Relaxed surfaces of Bi2CuO4 (P4/ncc)

Miller indices refer to the conventional cell with roughly a = 8.6 Å, c = 5.9 Å. A slab's termination, or an adsorbate's site, needn't be the most stable one. Unless it was free, the lattice is the bulk crystal's, which may come from another functional.

A (112) slab (32 Bi, 16 Cu and 64 O atoms), relaxed in r2SCAN:
112
Lattice="12.0223 0 0 0 13.3672 0 0 0 28.271" pbc="T T F"
O 11.243 12.436 7.446
Bi 0.932 0.169 7.722
O 1.759 11.584 7.723
Cu 12.019 10.747 8.018
Bi 9.142 11.873 8.528
O 10.301 10.102 8.555
O 0.853 9.321 8.974
O 6.884 13.241 9.104
Bi 2.928 10.51 9.203
O 4.177 12.289 9.467
O 0.791 0.256 9.764
Cu 6.02 11.704 9.825
O 5.133 7.061 10.025
Bi 11.242 8.657 10.097
O 7.828 10.947 10.08
Bi 6.744 8.388 10.208
O 10.121 12.54 10.33
Bi 7.278 1.433 10.353
O 7.684 6.239 10.466
O 5.252 10.056 10.542
Cu 0.019 12.047 10.541
Cu 5.944 5.404 10.629
Bi 3.077 0.079 10.95
O 1.922 11.504 10.855
O 4.198 4.747 11.066
Bi 3.145 6.548 11.071
O 5.485 1.238 11.434
O 11.414 10.392 11.426
O 6.723 3.894 11.558
O 0.668 7.92 11.659
Bi 8.798 5.169 11.854
Bi 8.965 11.586 11.913
O 7.819 0.091 11.993
O 10.196 6.869 12.099
O 6.568 8.424 12.375
Cu 5.955 12.996 12.413
Cu 12.001 6.316 12.486
O 4.122 12.479 12.602
O 11.234 1.715 12.668
O 1.785 5.647 12.7
Bi 5.076 3.28 12.751
Bi 4.99 9.932 12.768
Bi 0.815 3.016 12.866
O 4.094 7.25 12.881
Bi 1.01 9.749 12.854
O 1.746 0.695 13.066
O 6.563 11.339 13.139
Cu 11.945 0.025 13.204
Cu 5.977 6.716 13.16
O 11.304 4.637 13.275
O 7.873 6.233 13.472
O 10.116 12.871 13.576
Bi 9.174 1.445 13.746
Bi 9.157 8.035 13.728
O 5.411 5.116 14.046
O 0.571 11.807 14.069
O 6.612 2.545 14.225
O 11.451 9.223 14.201
Bi 2.848 6.217 14.525
Bi 2.865 12.994 14.542
O 1.906 8.158 14.694
O 4.149 1.429 14.797
O 0.718 3.025 14.996
Cu 6.045 0.946 15.11
Cu 0.077 7.637 15.067
O 5.459 9.691 15.131
O 10.276 6.967 15.205
O 7.928 0.411 15.389
Bi 11.207 4.645 15.405
Bi 11.012 11.28 15.417
Bi 6.946 4.382 15.52
Bi 7.032 11.097 15.503
O 10.237 2.014 15.571
O 0.788 5.947 15.602
O 7.9 8.55 15.668
Cu 0.021 1.346 15.785
Cu 6.067 8.033 15.857
O 5.454 12.605 15.894
O 1.827 0.793 16.172
O 4.203 7.571 16.277
Bi 3.224 2.493 16.416
Bi 3.056 9.443 16.357
O 11.354 13.109 16.612
O 5.3 3.769 16.713
O 6.537 6.425 16.836
O 0.608 10.637 16.845
Bi 8.877 1.113 17.199
O 7.825 2.914 17.205
Bi 8.945 7.583 17.32
O 10.1 9.525 17.416
Cu 6.078 2.258 17.641
Cu 12.003 8.982 17.73
O 6.769 10.974 17.728
O 4.338 1.424 17.804
Bi 4.745 6.229 17.917
O 1.901 8.489 17.94
Bi 5.277 12.641 18.062
O 6.888 0.602 18.245
O 4.194 10.082 18.191
Bi 0.78 12.372 18.174
Cu 6.002 9.325 18.445
O 11.231 7.405 18.506
O 7.845 8.74 18.802
Bi 9.094 10.518 19.068
O 5.138 7.788 19.166
O 11.169 11.707 19.296
Bi 2.88 9.156 19.743
O 1.721 10.926 19.716
Cu 0.003 10.281 20.253
Bi 11.091 7.492 20.548
O 10.263 9.443 20.547
O 0.779 8.592 20.824

A (102) slab (32 Bi, 16 Cu and 64 O atoms), relaxed in r2SCAN:
112
Lattice="8.5011 0 0 0 17.9783 0 0 0 27.0134" pbc="T T F"
O 2.67 17.842 7.341
Bi 0.575 0.791 7.698
O 5.673 4.339 7.73
Cu 2.072 16.051 7.733
O 0.258 16.682 7.697
O 8.215 3.243 8.144
O 3.888 15.518 8.116
Bi 4.629 17.759 8.068
Cu 6.371 2.678 8.289
O 4.592 1.935 8.5
O 1.436 14.398 8.522
O 7.095 0.905 8.802
Bi 5.446 5.819 9.023
Bi 8.012 15.003 9.052
Bi 3.53 13.96 9.444
Bi 0.55 4.226 9.709
O 1.167 0.703 9.838
O 2.724 9.786 10.121
O 3.826 17.867 10.134
O 7.224 5.257 10.23
Bi 3.616 2.08 10.4
O 0.254 8.763 10.384
O 5.525 14.383 10.41
Cu 2.088 17.006 10.363
Cu 2.023 8.014 10.502
Bi 0.675 10.799 10.494
O 4.645 4.58 10.574
O 8.102 13.483 10.737
O 0.326 16.195 10.717
Bi 7.734 0.695 10.881
O 3.807 7.402 10.904
Cu 6.303 3.702 11.021
Bi 4.632 9.733 10.952
Cu 6.34 12.739 11.024
O 3.002 15.392 11.011
O 8.075 2.891 11.148
O 1.226 6.375 11.132
O 4.581 11.933 11.207
O 5.471 2.063 11.484
O 7.146 11.041 11.515
Bi 7.902 7.138 11.887
Bi 5.004 15.955 11.86
Bi 3.515 5.854 12.3
Bi 0.593 14.614 12.334
O 1.183 10.692 12.606
O 2.989 1.676 12.824
O 3.843 9.921 12.941
O 0.407 0.878 13.07
O 7.235 15.313 13.104
O 5.477 6.276 13.157
Cu 2.112 9.039 13.2
Bi 3.622 12.127 13.217
Cu 2.13 0.016 13.258
Bi 0.818 2.955 13.415
O 4.645 14.5 13.378
O 8.101 5.511 13.467
O 0.399 8.229 13.545
Bi 7.682 10.785 13.598
O 3.855 17.217 13.634
Bi 4.878 1.612 13.795
Cu 6.388 4.7 13.812
Cu 6.37 13.723 13.754
O 3.023 7.463 13.855
O 8.093 12.861 13.942
O 1.265 16.404 13.909
O 4.657 3.819 14.071
O 5.512 12.064 14.189
O 7.318 3.047 14.406
Bi 4.985 7.885 14.713
Bi 7.907 17.103 14.679
Bi 0.598 6.601 15.125
Bi 3.496 15.763 15.152
O 1.354 2.699 15.498
O 3.029 11.677 15.528
O 3.92 1.806 15.806
O 7.275 7.364 15.88
O 0.425 10.848 15.865
Cu 2.16 1 15.989
Cu 2.197 10.038 15.991
O 5.498 16.326 16.001
Bi 3.868 4.007 16.06
O 4.693 6.337 16.109
Bi 0.766 13.044 16.131
O 0.398 0.256 16.276
O 8.174 15.523 16.296
O 3.855 9.16 16.438
Bi 7.825 2.94 16.518
Cu 6.477 5.725 16.51
O 8.246 4.976 16.628
Bi 4.884 11.659 16.612
Cu 6.412 14.712 16.649
O 2.974 17.334 16.602
O 1.276 8.482 16.782
O 5.777 3.953 16.891
O 4.674 13.85 16.878
O 7.333 13.036 17.174
Bi 7.95 9.513 17.303
Bi 4.969 17.757 17.569
Bi 3.054 7.921 17.989
Bi 0.487 16.714 17.961
O 1.405 12.834 18.21
O 3.908 11.804 18.513
O 7.063 17.32 18.49
Cu 2.129 11.061 18.723
O 0.284 10.497 18.868
Bi 3.87 13.959 18.944
O 4.611 16.2 18.897
O 2.827 9.401 19.283
Bi 7.925 12.948 19.314
O 8.242 15.036 19.315
Cu 6.428 15.666 19.279
O 5.83 13.875 19.671
